Relaxed surfaces of Ac5Pb3Ge (P63/mcm)

Miller indices refer to the conventional cell with roughly a = 10.2 Å, c = 7.3 Å. A slab's termination, or an adsorbate's site, needn't be the most stable one. Unless it was free, the lattice is the bulk crystal's, which may come from another functional.

A (0001) slab (40 Ac, 8 Ge and 24 Pb atoms), relaxed in r2SCAN:
72
Lattice="10.1156 0 0 0 17.5207 0 0 0 30.9609" pbc="T T F"
Ac 10.085 5.918 8.073
Ac 4.974 14.587 8.065
Ge 0.914 17.45 8.7
Ac 7.966 0.094 9.51
Pb 2.967 5.583 9.628
Pb 3.288 12.185 9.67
Pb 7.843 14.119 9.69
Pb 8.288 3.639 9.792
Pb 9.031 8.604 9.766
Pb 3.784 17.354 9.861
Ac 1.456 2.573 10.103
Ac 6.263 6.536 10.135
Ac 2.505 8.903 10.111
Ac 6.458 10.936 10.11
Ac 1.104 14.778 10.051
Ac 5.212 2.834 11.31
Ge 0.211 17.493 11.344
Ac 10.1 11.499 11.549
Ge 5.049 8.79 11.735
Ac 5.028 14.611 11.75
Ac 0.021 5.973 11.865
Pb 6.1 0.078 13.353
Ac 8.968 2.119 13.366
Ac 8.906 15.427 13.372
Pb 7.059 5.229 13.521
Pb 7.128 12.248 13.512
Ac 2.52 17.5 13.523
Pb 2.09 3.505 13.562
Pb 1.966 13.958 13.588
Ac 3.821 6.648 13.73
Ac 7.475 8.738 13.735
Pb 1.004 8.831 13.692
Ac 3.85 10.904 13.756
Ge 10.106 0.001 15.293
Ac 5.113 2.953 15.284
Ac 10.01 11.744 15.447
Ac 5.163 14.537 15.514
Ac 10.06 5.807 15.677
Ge 5.067 8.759 15.668
Ac 7.698 0.023 17.226
Ac 1.237 2.112 17.231
Ac 1.207 15.377 17.205
Pb 4.054 17.45 17.269
Pb 8.114 3.531 17.44
Pb 2.968 5.256 17.399
Ac 2.538 8.781 17.438
Pb 3.091 12.323 17.373
Pb 8.046 14.033 17.449
Ac 6.205 6.641 17.595
Pb 9.073 8.682 17.608
Ac 6.267 10.854 17.589
Ac 5.037 2.788 19.096
Ac 0.03 11.67 19.211
Ge 0.008 17.491 19.226
Ac 5.074 14.782 19.412
Ge 4.847 8.788 19.617
Ac 9.962 5.927 19.65
Ac 8.91 2.225 20.826
Ac 2.553 17.378 20.85
Ac 3.601 6.188 20.858
Ac 3.954 11.503 20.91
Ac 8.715 15.345 20.851
Pb 1.274 8.927 21.1
Pb 6.142 0.157 21.195
Pb 6.886 5.121 21.169
Pb 2.091 3.177 21.333
Pb 7.33 12.162 21.271
Pb 1.769 14.096 21.291
Ac 7.208 8.667 21.451
Ge 4.144 8.831 22.261
Ac 5.088 2.843 22.887
Ac 0.084 11.694 22.896

A (0001) slab (40 Ac, 8 Ge and 24 Pb atoms), relaxed in r2SCAN with the first 36 atoms held:
72
Lattice="10.1156 0 0 0 17.5207 0 0 0 29.0658" pbc="T T F"
Ge 0 0 11.69
Ac 5.058 2.92 11.69
Ac 0 5.84 11.69
Ge 5.058 8.76 11.69
Ac 0 11.68 11.69
Ac 5.058 14.601 11.69
Ac 2.484 0 13.585
Pb 6.083 0 13.585
Ac 8.873 2.151 13.585
Pb 2.016 3.492 13.585
Pb 7.074 5.268 13.585
Ac 3.816 6.609 13.585
Pb 1.025 8.76 13.585
Ac 7.542 8.76 13.585
Ac 3.816 10.912 13.585
Pb 7.074 12.253 13.585
Pb 2.016 14.028 13.585
Ac 8.873 15.369 13.585
Ge 0 0 15.48
Ac 5.058 2.92 15.48
Ac 0 5.84 15.48
Ge 5.058 8.76 15.48
Ac 0 11.68 15.48
Ac 5.058 14.601 15.48
Pb 4.032 0 17.376
Ac 7.631 0 17.376
Ac 1.242 2.151 17.376
Pb 8.099 3.492 17.376
Pb 3.042 5.268 17.376
Ac 6.3 6.609 17.376
Ac 2.574 8.76 17.376
Pb 9.09 8.76 17.376
Ac 6.3 10.912 17.376
Pb 3.042 12.253 17.376
Pb 8.099 14.028 17.376
Ac 1.242 15.369 17.376
Ge 8.697 15.114 7.664
Ac 5.06 2.986 7.947
Ac 9.967 12.221 7.903
Ac 5.573 14.756 7.878
Ac 0.05 5.919 7.969
Ge 5.044 8.634 8.818
Pb 8.169 3.477 9.343
Pb 4.113 0.072 9.447
Pb 9.112 8.875 9.395
Pb 3.024 12.467 9.545
Pb 3.013 5.227 9.577
Ac 1.241 15.468 9.802
Ac 7.674 17.518 9.867
Ac 1.288 2.195 10.084
Ac 2.407 8.897 10.093
Ac 6.309 11.017 10.059
Ac 6.455 6.438 10.167
Pb 8.093 14.02 10.213
Ge 0.002 0.003 19.324
Ge 5.057 8.762 19.329
Ac 5.071 2.92 19.475
Ac 10.107 5.848 19.47
Ac 10.114 11.681 19.479
Ac 5.064 14.606 19.483
Ac 2.645 0.003 20.849
Pb 6.209 0.004 20.801
Pb 1.962 3.396 20.765
Pb 7.011 5.378 20.797
Pb 1.146 8.761 20.787
Pb 7.016 12.152 20.791
Pb 1.961 14.133 20.787
Ac 8.799 2.291 20.851
Ac 3.739 6.479 20.858
Ac 7.695 8.762 20.859
Ac 3.74 11.047 20.859
Ac 8.8 15.237 20.857

A (11-22) slab (40 Ac, 8 Ge and 24 Pb atoms), relaxed in r2SCAN with the first 36 atoms held:
72
Lattice="12.6407 0 0 0 17.5207 0 0 0 26.7026" pbc="T T F"
Pb 8.411 8.76 10.933
Ac 1.917 6.609 11.063
Ac 1.917 10.912 11.063
Pb 7.618 3.492 11.527
Pb 7.618 14.028 11.527
Ac 7.243 0 11.808
Ge 10.368 0 11.835
Ac 4.047 2.92 11.835
Ac 10.368 5.84 11.835
Ge 4.047 8.76 11.835
Ac 10.368 11.68 11.835
Ac 4.047 14.601 11.835
Ac 0.852 0 11.862
Pb 0.477 3.492 12.142
Pb 0.477 14.028 12.142
Ac 6.178 6.609 12.606
Ac 6.178 10.912 12.606
Pb 12.325 8.76 12.736
Pb 4.363 0 13.966
Ac 10.51 2.151 14.096
Ac 10.51 15.369 14.096
Pb 3.57 5.268 14.56
Pb 3.57 12.253 14.56
Ac 3.196 8.76 14.841
Ge 0 0 14.868
Ac 6.32 2.92 14.868
Ac 0 5.84 14.868
Ge 6.32 8.76 14.868
Ac 9.445 8.76 14.895
Ac 0 11.68 14.868
Ac 6.32 14.601 14.868
Pb 9.07 5.268 15.175
Pb 9.07 12.253 15.175
Ac 2.13 2.151 15.639
Ac 2.13 15.369 15.639
Pb 8.277 0 15.769
Pb 0.542 0 8.316
Ac 6.044 2.13 8.398
Ac 6.044 15.391 8.398
Pb 11.287 5.336 8.573
Pb 11.287 12.184 8.573
Ge 8.187 0 8.677
Ac 1.44 3.327 8.74
Ac 1.44 14.194 8.74
Ge 1.947 8.76 8.793
Ac 7.963 5.917 8.925
Ac 4.898 8.76 8.928
Ac 11.572 8.76 8.869
Ac 7.963 11.603 8.925
Pb 4.634 5.16 9.216
Pb 4.634 12.36 9.216
Pb 3.584 0 9.521
Ac 10.384 2.103 9.596
Ac 10.384 15.418 9.596
Ac 6.304 6.658 17.106
Ac 6.304 10.863 17.106
Pb 0.463 8.76 17.182
Pb 12.054 3.6 17.487
Pb 12.054 13.921 17.487
Ac 5.116 0 17.834
Ac 11.79 0 17.774
Ac 8.725 2.843 17.777
Ac 8.725 14.678 17.777
Ge 2.1 0 17.91
Ac 2.608 5.434 17.963
Ge 8.501 8.76 18.026
Ac 2.608 12.087 17.963
Pb 5.401 3.424 18.13
Pb 5.401 14.097 18.13
Ac 10.644 6.631 18.304
Ac 10.644 10.89 18.304
Pb 3.506 8.76 18.386

A (10-12) slab (40 Ac, 8 Ge and 24 Pb atoms), relaxed in r2SCAN with the first 30 atoms held:
72
Lattice="10.1156 0 0 0 19.0902 0 0 0 29.7144" pbc="T T F"
Ac 8.873 2.727 12.264
Ac 6.3 12.272 12.264
Ac 0 6.865 12.538
Ac 5.058 16.41 12.538
Ac 2.484 0.753 13.118
Pb 6.083 0.753 13.118
Ac 2.574 10.298 13.118
Pb 9.09 10.298 13.118
Ac 5.058 4.185 13.698
Ac 0 13.73 13.698
Ac 6.3 8.323 13.972
Ac 8.873 17.868 13.972
Pb 3.042 7.093 14.505
Pb 2.016 16.638 14.505
Ge 0 1.505 14.857
Ge 5.058 11.05 14.857
Pb 8.099 5.463 15.21
Pb 7.074 15.008 15.21
Ac 1.242 4.232 15.742
Ac 3.816 13.777 15.742
Ac 0 8.37 16.017
Ac 5.058 17.915 16.017
Pb 4.032 2.258 16.597
Ac 7.631 2.258 16.597
Pb 1.025 11.803 16.597
Ac 7.542 11.803 16.597
Ac 5.058 5.69 17.176
Ac 0 15.235 17.176
Ac 1.242 0.283 17.451
Ac 3.816 9.828 17.451
Pb 6.964 11.914 8.566
Ge 0.017 17.942 8.673
Pb 8.13 2.815 8.782
Ac 1.303 1.479 8.95
Ac 0.08 5.431 8.998
Ac 3.833 10.75 9.001
Ac 5.477 14.785 9.058
Pb 1.116 8.69 9.703
Ac 7.673 8.899 9.906
Pb 3.975 18.326 9.855
Ac 7.469 18.576 9.854
Ac 5.052 2.524 10.124
Ac 9.977 12.078 10.062
Pb 7.123 5.473 10.727
Ac 3.821 6.825 10.842
Ac 1.301 16.304 10.835
Pb 3.043 13.323 11.194
Pb 8.096 15.229 11.27
Ge 0.023 19.068 11.26
Ge 5.085 9.468 11.371
Pb 2.054 3.917 11.455
Ge 0.027 3.087 18.343
Pb 7.112 8.638 18.26
Pb 3.038 16.416 18.445
Ge 5.081 12.577 18.454
Pb 8.1 18.322 18.521
Ac 8.879 5.73 18.873
Ac 6.359 15.341 18.879
Pb 2.065 7.082 18.988
Ac 10.11 10.032 19.59
Ac 4.919 0.477 19.653
Ac 2.616 3.657 19.808
Ac 2.411 13.069 19.861
Pb 9.033 13.319 19.86
Pb 6.173 3.865 20.011
Ac 8.891 1.805 20.713
Ac 5.138 7.124 20.717
Ac 0.419 16.86 20.656
Ac 6.36 11.077 20.765
Pb 3.072 9.74 20.932
Ge 5.075 13.704 21.041
Pb 1.907 0.641 21.148

A (10-11) slab (40 Ac, 8 Ge and 24 Pb atoms), relaxed in r2SCAN with the first 30 atoms held:
72
Lattice="12.6407 0 0 4.5459 18.5411 0 0 0 27.3152" pbc="T T F"
Pb 3.57 4.878 11.643
Pb 12.164 14.148 11.643
Ac 12.641 5.519 11.747
Ac 8.593 14.789 11.747
Ac 10.51 1.781 12.225
Pb 9.07 5.079 12.225
Ac 6.463 11.051 12.225
Pb 5.023 14.349 12.225
Ac 6.32 2.759 12.702
Ac 14.914 12.03 12.702
Pb 12.957 8.976 12.806
Pb 8.909 18.246 12.806
Ac 6.463 6.985 13.632
Ac 15.056 16.256 13.632
Ge 0 0 13.658
Ac 2.13 2.285 13.683
Ge 8.593 9.271 13.658
Ac 10.724 11.556 13.683
Pb 8.277 0.295 14.51
Pb 4.23 9.566 14.51
Ac 2.273 6.511 14.613
Ac 10.866 15.782 14.613
Pb 12.164 4.192 15.091
Ac 10.724 7.49 15.091
Pb 8.116 13.462 15.091
Ac 6.676 16.761 15.091
Ac 8.593 3.752 15.568
Ac 4.546 13.022 15.568
Pb 5.023 4.393 15.672
Pb 13.616 13.663 15.672
Ac 6.302 9.987 8.141
Ge 4.713 7.449 8.322
Ac 2.267 5.42 8.373
Pb 12.199 7.343 8.881
Ac 10.392 4.09 8.973
Ac 6.41 13.809 8.983
Pb 8.235 16.75 9.08
Pb 7.504 2.118 9.482
Pb 3.646 11.639 9.523
Ac 3.989 1.481 9.723
Ac 6.387 5.273 9.682
Ac 12.376 10.809 9.75
Ac 14.893 14.76 9.756
Pb 8.963 11.717 9.854
Pb 0.683 2.652 9.973
Ge 6.295 8.208 10.531
Ge 14.891 17.612 10.553
Ac 11.806 17.505 10.743
Ac 5.315 17.725 10.787
Ac 9.457 8.284 10.874
Ac 3.209 8.375 10.886
Ac 5.384 0.895 16.429
Ac 11.777 0.987 16.442
Ac 7.824 10.086 16.528
Ac 13.974 10.306 16.572
Ge 2.298 1.063 16.784
Ge 10.889 10.2 16.762
Pb 7.91 6.618 17.342
Pb 4.177 16.094 17.461
Ac 2.206 3.998 17.633
Ac 4.605 7.79 17.592
Ac 10.887 13.052 17.559
Ac 13.403 17.002 17.565
Pb 13.73 7.153 17.833
Pb 9.493 16.173 17.792
Pb 4.905 11.062 18.235
Ac 10.842 5.181 18.342
Ac 6.729 14.003 18.332
Pb 9.035 1.927 18.434
Ac 6.326 3.85 18.942
Ge 3.88 1.822 18.993
Ac 6.837 17.825 19.174

A (21-32) slab (50 Ac, 10 Ge and 30 Pb atoms), relaxed in r2SCAN with the first 32 atoms held:
90
Lattice="12.6407 0 0 3.5489 21.3112 0 0 0 28.1611" pbc="T T F"
Ac 1.774 5.854 11.859
Ac 3.549 16.51 11.859
Ac 5.822 9.982 12.69
Ac 7.596 20.637 12.69
Pb 2.251 9.336 12.763
Pb 5.506 13.596 12.78
Ac 8.237 0.397 12.887
Ac 7.739 16.317 12.931
Pb 9.392 9.686 13.269
Ac 11.219 3.438 13.5
Ac 4.97 3.469 13.544
Ge 8.095 3.453 13.522
Ge 9.869 14.109 13.522
Pb 10.346 18.532 13.774
Ac 12 11.901 14.112
Ac 7.952 6.51 14.156
Pb 14.233 14.622 14.263
Pb 4.846 18.882 14.28
Ac 12.142 7.581 14.353
Ac 13.917 18.236 14.353
Ac 1.774 1.053 15.184
Ac 3.549 11.708 15.184
Pb 10.845 0.407 15.257
Pb 1.458 4.667 15.274
Ac 3.691 7.388 15.425
Ac 7.739 12.78 15.381
Pb 5.345 0.757 15.762
Ge 5.822 5.18 16.015
Ge 7.596 15.836 16.015
Ac 10.721 15.82 15.993
Ac 4.472 15.851 16.037
Pb 6.299 9.603 16.268
Ac 12.164 13.716 8.093
Ge 12.38 0.252 8.34
Ac 3.279 18.463 8.308
Pb 1.715 6.128 8.552
Ge 13.697 11.169 8.747
Ac 2.796 0.094 8.829
Ac 9.291 0.11 8.803
Pb 15.049 15.237 8.965
Ac 3.46 8.923 9.206
Ac 12.396 3.335 9.29
Ac 5.971 14.558 9.306
Ac 4.163 4.048 9.421
Pb 9.299 15.449 9.421
Pb 6.174 11.037 9.488
Pb 6.005 0.994 10.102
Pb 6.15 18.356 10.21
Ac 9.929 18.66 10.171
Ac 8.135 8.241 10.305
Ac 12.241 9.131 10.531
Ac 8.102 4.025 10.605
Ge 12.163 12.248 10.733
Pb 13.433 18.711 10.831
Ge 10.262 1.885 10.956
Ac 8.997 12.446 11.088
Ac 2.62 12.472 11.11
Pb 10.786 6.108 11.378
Pb 5.498 6.463 11.445
Ac 15.964 20.947 11.629
Pb 2.079 2.244 11.675
Ac 12.018 15.441 11.673
Ac 7.709 18.962 16.059
Ac 7.869 2.945 16.582
Pb 13.605 9.919 16.749
Ac 10.119 9.659 16.86
Pb 10.046 5.822 17.048
Ac 11.748 20.034 17.093
Ac 13.863 13.489 17.626
Ac 11.808 2.567 17.665
Pb 13.779 17.128 17.702
Ac 3.704 3.826 17.849
Ac 3.754 19.429 17.828
Pb 4.872 12.98 18.154
Pb 10.38 12.992 18.188
Ge 6.292 17.414 18.238
Ac 13.102 6.897 18.316
Ac 6.62 6.716 18.499
Pb 1.904 0.877 18.629
Ge 3.486 6.835 18.762
Ac 3.597 9.827 18.839
Ac 7.559 14.856 19.014
Pb 9.186 18.059 19.034
Ac 5.152 0.264 19.243
Ac 7.621 10.877 19.151
Pb 8.845 1.221 19.451
Pb 9.758 7.804 19.657
Ac 11.557 15.928 19.824
Pb 6.52 3.346 19.916
Ac 9.561 4.464 20.345
